Relaxed structures: Ibam SiSe2(110) on P21/c La2Si2O7(001)

3 cells of SiSe2(110) on 2 of La2Si2O7(001), with [1-1-3] along [110]; the film is strained by −0.4% and −4.5% in the plane and +1.2% along its normal. The learned potential PET-MAD placed the film on the substrate, for up to three pairs of terminations. DFT then relaxed up to 6 Å on each side of the interface, with the rest of the substrate held and the rest of the film rigid, and the same atoms of each slab alone.

The interface (24 La, 84 O, 48 Se and 48 Si atoms), relaxed in r2SCAN+rVV10:
204
Lattice="5.4243 8.7458 0 -5.4243 8.7458 0 0 0 56" pbc="T T F"
O -0.005 4.089 7.473
O -0.005 12.835 7.473
O -2.684 12.591 7.642
O 2.74 12.591 7.642
La 1.495 5.597 7.723
La 1.495 14.343 7.723
Si -1.318 4.247 8.371
Si -1.318 12.992 8.371
O -1.51 5.895 8.608
O -1.51 14.64 8.608
O -1.134 3.49 9.805
O 1.218 6.728 9.77
O -1.134 12.236 9.805
O 1.218 15.474 9.77
La -1.241 7.782 10.006
La 4.183 7.782 10.006
O 0.071 1.001 10.059
O 0.071 9.747 10.059
O -2.416 9.898 10.393
O 3.008 9.898 10.393
Si -1.078 2.062 10.577
Si -1.078 10.808 10.577
Si -4.023 6.577 11.376
Si 1.401 6.577 11.376
O 1.389 5.036 11.849
O 1.389 13.782 11.849
O -2.671 7.328 11.867
O 2.753 7.328 11.867
O 0.139 7.409 12.012
O 0.139 16.154 12.012
La -4.012 9.739 12.12
La 1.412 9.739 12.12
O -0.738 2.287 12.153
O -0.738 11.032 12.153
O -3.46 11.619 13.29
O 1.965 11.619 13.29
Si 1.575 4.435 13.354
Si 1.575 13.18 13.354
La -1.223 7.076 14.041
La 4.201 7.076 14.041
O 0.219 4.668 14.234
O -2.616 5.109 14.168
O 2.808 5.109 14.168
O 0.219 13.414 14.234
O -2.697 9.041 14.331
O 2.728 9.041 14.331
O 0.138 0.736 14.397
O 0.138 9.482 14.397
La -1.255 2.703 14.525
La -1.255 11.449 14.525
Si -4.053 8.808 15.212
Si 1.371 8.808 15.212
O -4.443 7.246 15.275
O 0.981 7.246 15.275
O -1.645 6.428 16.34
O 3.78 6.428 16.34
La 1.495 5.317 16.396
La 1.495 14.063 16.396
O -2.654 11.843 16.531
O 2.77 11.843 16.531
O -3.883 9.431 16.705
O 1.542 9.431 16.705
O 0.181 3.019 16.787
O 0.181 11.764 16.787
Si -3.879 10.971 17.211
Si 1.545 10.971 17.211
Si -1.358 6.52 17.923
Si -1.358 15.266 17.923
O 0.006 5.727 18.347
O 0.006 14.473 18.347
O -1.354 8.061 18.429
O 4.07 8.061 18.429
O -2.583 5.648 18.603
O 2.841 5.648 18.603
La -1.307 3.428 18.739
La -1.307 12.174 18.739
O -3.592 11.064 18.794
O 1.832 11.064 18.794
O -0.794 1.5 19.859
Si -1.184 8.684 19.922
Si 4.24 8.684 19.922
O -0.794 10.246 19.859
La 1.442 6.043 20.61
La 1.442 14.788 20.61
O 0.049 8.01 20.737
O 0.049 16.756 20.737
O -2.54 8.451 20.803
O 2.884 8.451 20.803
O -0.031 4.078 20.9
O -0.031 12.824 20.9
O -2.621 12.383 20.966
O 2.803 12.383 20.966
La -4.014 10.415 21.093
La 1.41 10.415 21.093
Si -1.388 4.321 21.778
O -1.801 5.873 21.816
O 3.62 5.878 21.814
Si -1.389 13.073 21.773
O 0.903 15.246 22.919
O 0.892 6.446 22.979
La -1.227 7.771 22.977
La 4.177 7.768 23.003
O 0.049 10.094 23.116
O 0.047 1.348 23.172
O -1.215 3.721 23.294
O -2.565 10.169 23.286
O 2.86 10.158 23.309
O -1.212 12.477 23.292
Si -1.216 2.187 23.797
Si -1.209 10.928 23.759
Si 1.267 15.434 24.485
Si 1.216 6.672 24.556
O -2.824 7.595 24.704
O 2.576 7.547 24.75
O 0.093 7.761 25.064
La -3.981 9.685 25.15
La 1.411 9.707 25.135
O 0.114 16.45 25.058
O 1.372 13.969 25.176
O -1.057 2.047 25.416
O 1.147 5.253 25.355
O -0.99 10.771 25.361
O -3.604 11.614 26.466
O 1.627 11.675 26.542
Si 1.535 4.476 26.731
Si 1.597 13.347 26.657
O -2.402 4.974 27.298
O 2.907 5.046 27.342
La -1.165 12.096 27.323
La -1.338 3.112 27.507
O 0.348 13.706 27.604
O 0.341 4.506 27.82
Se -4.326 9.154 29.066
Se 0.967 6.648 29.338
Se 1.202 11.902 29.637
Se -2.472 12.178 30.513
Se -2.446 6.316 30.674
Si 1.204 4.934 30.769
Si -4.174 10.679 30.766
Si -4.199 7.737 30.886
Se -0.502 3.389 30.962
Se 3.072 9.179 31.119
Si 1.307 13.601 31.165
Si 1.277 7.754 31.293
Se -0.471 15.019 31.284
Si 1.388 10.657 31.533
Se -0.349 9.247 31.912
Se -4.044 9.29 32.559
Se 1.428 6.032 32.774
Se 1.569 12.335 33.065
Se -2.222 6.362 34.629
Se 3.202 9.277 34.629
Se -2.222 12.192 34.629
Se -0.25 3.43 35.916
Se -0.25 9.261 35.916
Se -0.25 15.091 35.916
Si -1.925 4.907 36.359
Si -1.946 7.811 36.367
Si 3.499 7.822 36.359
Si -1.925 10.737 36.359
Si 3.478 10.726 36.367
Si -1.946 13.642 36.367
Se 1.805 6.374 36.82
Se -3.619 9.29 36.82
Se 1.805 12.205 36.82
Se -1.652 6.358 38.098
Se 3.772 9.273 38.098
Se -1.652 12.188 38.098
Se 0.168 3.446 39.79
Se 0.168 9.277 39.79
Se 0.168 15.107 39.79
Se 2.14 6.345 41.077
Se -3.284 9.261 41.077
Se 2.14 12.176 41.077
Si 0.465 1.991 41.52
Si 0.444 4.896 41.529
Si 0.465 7.822 41.52
Si 0.444 10.726 41.529
Si 0.465 13.652 41.52
Si 0.444 16.557 41.529
Se -1.229 6.374 41.982
Se 4.196 9.29 41.982
Se -1.229 12.205 41.982
Se 0.738 3.443 43.259
Se 0.738 9.273 43.259
Se 0.738 15.104 43.259
Se 2.394 6.372 44.997
Se -3.03 9.287 44.997
Se 2.394 12.203 44.997
Se -1.16 6.37 46.483
Se 4.264 9.286 46.483
Se -1.16 12.201 46.483
Si -2.886 4.91 46.744
Si 2.542 4.918 46.744
Si -2.882 7.833 46.744
Si 2.538 7.825 46.744
Si -2.886 10.741 46.744
Si 2.542 10.748 46.744
Se 0.82 3.459 47.042
Se 0.82 9.29 47.042
Se 0.82 15.12 47.042
Se 2.691 6.373 48.487
Se -2.734 9.288 48.487
Se 2.691 12.204 48.487

The strained slab of Ibam SiSe2(110) alone (48 Se and 24 Si atoms), relaxed in r2SCAN+rVV10:
72
Lattice="5.4243 8.7458 0 -5.4243 8.7458 0 0 0 33.6" pbc="T T F"
Se 1.588 3.794 7.27
Se -3.836 6.71 7.27
Se 1.59 9.624 7.27
Se -1.954 3.794 8.685
Se 3.471 6.709 8.685
Se -1.955 9.626 8.684
Si 1.754 5.245 9.013
Si -3.672 8.162 9.013
Si 1.754 8.173 9.013
Si -3.672 11.089 9.013
Si 1.754 11.075 9.014
Si 1.754 14.004 9.012
Se 0.03 0.88 9.307
Se 0.031 6.709 9.308
Se 0.032 12.539 9.307
Se 1.912 3.794 10.766
Se -3.512 6.71 10.764
Se 1.914 9.624 10.766
Se -1.866 3.794 12.481
Se 3.558 6.709 12.481
Se -1.866 9.624 12.481
Se 0.106 0.862 13.768
Se 0.106 6.693 13.768
Se 0.106 12.523 13.768
Si -1.59 5.243 14.22
Si -1.569 8.169 14.211
Si 3.834 8.158 14.22
Si -1.59 11.074 14.22
Si 3.855 11.085 14.211
Si -1.569 14 14.211
Se 2.161 3.806 14.673
Se -3.263 6.722 14.673
Se 2.161 9.637 14.673
Se -1.296 3.79 15.95
Se 4.128 6.705 15.95
Se -1.296 9.621 15.95
Se 0.524 0.878 17.643
Se 0.524 6.709 17.643
Se 0.524 12.539 17.643
Se -2.928 6.693 18.93
Se 2.496 9.608 18.93
Se -2.928 12.523 18.93
Si 0.8 2.328 19.381
Si 0.821 5.254 19.373
Si -4.603 8.169 19.373
Si 0.8 8.158 19.381
Si 0.821 11.085 19.373
Si 0.8 13.989 19.381
Se -0.873 3.807 19.834
Se -0.873 9.637 19.834
Se -0.873 15.467 19.834
Se 1.094 6.705 21.112
Se -4.331 9.621 21.112
Se 1.094 12.536 21.112
Se -2.674 6.719 22.85
Se 2.75 9.635 22.85
Se -2.674 12.55 22.85
Se -0.804 3.803 24.335
Se -0.804 9.633 24.335
Se -0.804 15.463 24.335
Si -2.527 5.265 24.597
Si 2.894 5.258 24.597
Si -2.53 8.173 24.597
Si 2.898 8.18 24.597
Si -2.527 11.096 24.597
Si 2.894 11.088 24.597
Se 1.175 6.722 24.895
Se -4.249 9.637 24.895
Se 1.175 12.552 24.895
Se -2.378 6.721 26.34
Se 3.046 9.636 26.34
Se -2.378 12.551 26.34

The interface (24 La, 84 O, 48 Se and 48 Si atoms), relaxed in r2SCAN+rVV10:
204
Lattice="5.4243 8.7458 0 -5.4243 8.7458 0 0 0 53.76" pbc="T T F"
O -1.926 3.251 6.596
O -1.926 11.997 6.596
La -3.741 10.898 7.134
La 1.684 10.898 7.134
O 0.544 3.92 7.219
O 0.544 12.666 7.219
Si -1.016 4.219 7.538
Si -1.016 12.964 7.538
O -1.374 5.777 7.574
O -1.374 14.523 7.574
O -4.178 6.981 8.744
O 1.246 6.981 8.744
O 0.098 1.232 8.807
La -1.108 7.543 8.831
La 4.316 7.543 8.831
O 0.098 9.978 8.807
O -2.484 9.982 9.041
O 2.94 9.982 9.041
O -1.272 3.617 9.083
O -1.272 12.363 9.083
Si -1.139 2.062 9.508
Si -1.139 10.808 9.508
Si -3.954 6.635 10.287
Si 1.471 6.635 10.287
O 1.414 5.079 10.758
O -2.571 7.35 10.791
O 2.853 7.35 10.791
O 1.414 13.825 10.758
O 0.222 7.448 11.012
O 0.222 16.194 11.012
O -0.895 1.913 11.093
La -3.961 9.674 11.056
La 1.464 9.674 11.056
O -0.895 10.659 11.093
Si 1.575 4.435 12.249
O -3.46 11.619 12.185
O 1.965 11.619 12.185
Si 1.575 13.18 12.249
La -1.223 7.076 12.936
La 4.201 7.076 12.936
O 0.219 4.668 13.129
O -2.616 5.109 13.063
O 2.808 5.109 13.063
O 0.219 13.414 13.129
O -2.697 9.041 13.226
O 2.728 9.041 13.226
O 0.138 0.736 13.292
O 0.138 9.482 13.292
La -1.255 2.703 13.419
La -1.255 11.449 13.419
Si -4.053 8.808 14.106
Si 1.371 8.808 14.106
O -4.443 7.246 14.17
O 0.981 7.246 14.17
O -1.645 6.428 15.235
O 3.78 6.428 15.235
La 1.495 5.317 15.29
La 1.495 14.063 15.29
O -2.654 11.843 15.426
O 2.77 11.843 15.426
O -3.883 9.431 15.6
O 1.542 9.431 15.6
O 0.181 3.019 15.682
O 0.181 11.764 15.682
Si -3.879 10.971 16.106
Si 1.545 10.971 16.106
Si -1.358 6.52 16.817
Si -1.358 15.266 16.817
O 0.006 5.727 17.242
O 0.006 14.473 17.242
O -1.354 8.061 17.324
O 4.07 8.061 17.324
O -2.583 5.648 17.498
O 2.841 5.648 17.498
La -1.307 3.428 17.633
La -1.307 12.174 17.633
O -3.592 11.064 17.689
O 1.832 11.064 17.689
O -0.794 1.5 18.753
Si -1.184 8.684 18.817
Si 4.24 8.684 18.817
O -0.794 10.246 18.753
La 1.442 6.043 19.504
La 1.442 14.788 19.504
O 0.049 8.01 19.631
O 0.049 16.756 19.631
O -2.54 8.451 19.698
O 2.884 8.451 19.698
O -0.031 4.078 19.794
O -0.031 12.824 19.794
O -2.621 12.383 19.86
O 2.803 12.383 19.86
La -4.014 10.415 19.988
La 1.41 10.415 19.988
Si -1.384 4.28 20.699
Si -1.386 13.029 20.698
O -1.75 5.848 20.791
O -1.756 14.595 20.789
O 1.122 6.917 21.78
O 1.072 15.541 21.84
O -0.025 1.278 21.931
La -1.281 7.811 21.855
La 4.152 7.816 21.852
O -0.038 10.034 21.915
O -2.671 10.102 22.14
O -1.219 3.641 22.196
O 2.766 10.132 22.164
O -1.242 12.382 22.194
Si -1.268 2.085 22.675
Si -1.292 10.823 22.654
Si 1.349 6.683 23.353
Si 1.302 15.346 23.427
O 1.486 5.104 23.676
O 1.337 13.779 23.843
O -2.758 7.394 23.904
O 2.668 7.514 23.876
O 0.089 7.456 24.079
La -4.109 9.846 24.1
La 1.28 9.873 24.096
O 0.08 16.2 24.14
O -1.024 1.714 24.213
O -1.073 10.43 24.189
O 1.659 2.964 25.213
Si 1.188 4.495 25.192
O 1.448 11.626 25.414
Si 1.149 13.201 25.398
O -0.388 4.678 25.497
La -1.404 6.514 25.789
La 3.896 6.657 25.838
O -0.345 13.626 25.87
O 1.983 5.536 26.187
O -3.208 5.304 26.28
Se 1.704 9.496 27.535
Se -3.905 7.165 28.006
Se 1.719 3.533 28.175
Se -1.933 3.862 29.079
Se 0 12.564 29.133
Si 1.759 11.14 29.162
Si 1.724 14.04 29.342
Se 3.497 6.718 29.391
Si 1.732 8.173 29.396
Se 0.016 6.68 29.592
Si 1.784 5.195 29.674
Se -1.936 9.601 29.89
Si -3.746 8.223 30.036
Si -3.633 11.12 30.116
Se 0.046 0.962 30.576
Se 1.76 9.772 31.007
Se -3.635 6.386 31.374
Se 1.951 4.06 31.653
Se -1.809 3.899 33.317
Se 3.616 6.815 33.317
Se -1.809 9.73 33.317
Se 0.164 0.968 34.604
Se 0.164 6.799 34.604
Se 0.164 12.629 34.604
Si -1.511 2.445 35.048
Si -1.511 8.275 35.048
Si -1.512 14.106 35.048
Si -1.532 5.349 35.056
Si 3.892 8.264 35.056
Si -1.532 11.18 35.056
Se 2.219 3.912 35.509
Se -3.205 6.827 35.509
Se 2.219 9.743 35.509
Se -1.239 3.896 36.786
Se 4.186 6.811 36.786
Se -1.239 9.726 36.786
Se 0.582 0.984 38.479
Se 0.582 6.815 38.479
Se 0.582 12.645 38.479
Se -2.87 6.799 39.766
Se 2.554 9.714 39.766
Se -2.87 12.629 39.766
Si 0.858 2.434 40.218
Si 0.879 5.36 40.209
Si -4.546 8.275 40.209
Si 0.858 8.264 40.218
Si 0.879 11.19 40.209
Si 0.858 14.095 40.218
Se -0.815 3.912 40.67
Se -0.815 9.743 40.67
Se -0.815 15.573 40.67
Se 1.152 6.811 41.948
Se -4.273 9.726 41.948
Se 1.152 12.642 41.948
Se -2.617 6.825 43.686
Se 2.808 9.741 43.686
Se -2.617 12.656 43.686
Se -0.746 3.908 45.172
Se -0.746 9.739 45.172
Se -0.746 15.569 45.172
Si -2.469 5.371 45.433
Si 2.952 5.364 45.433
Si -2.472 8.279 45.433
Si 2.956 8.286 45.433
Si -2.469 11.201 45.433
Si 2.952 11.194 45.433
Se 1.233 6.827 45.731
Se -4.191 9.743 45.731
Se 1.233 12.658 45.731
Se -2.32 6.826 47.176
Se 3.104 9.741 47.176
Se -2.32 12.657 47.176
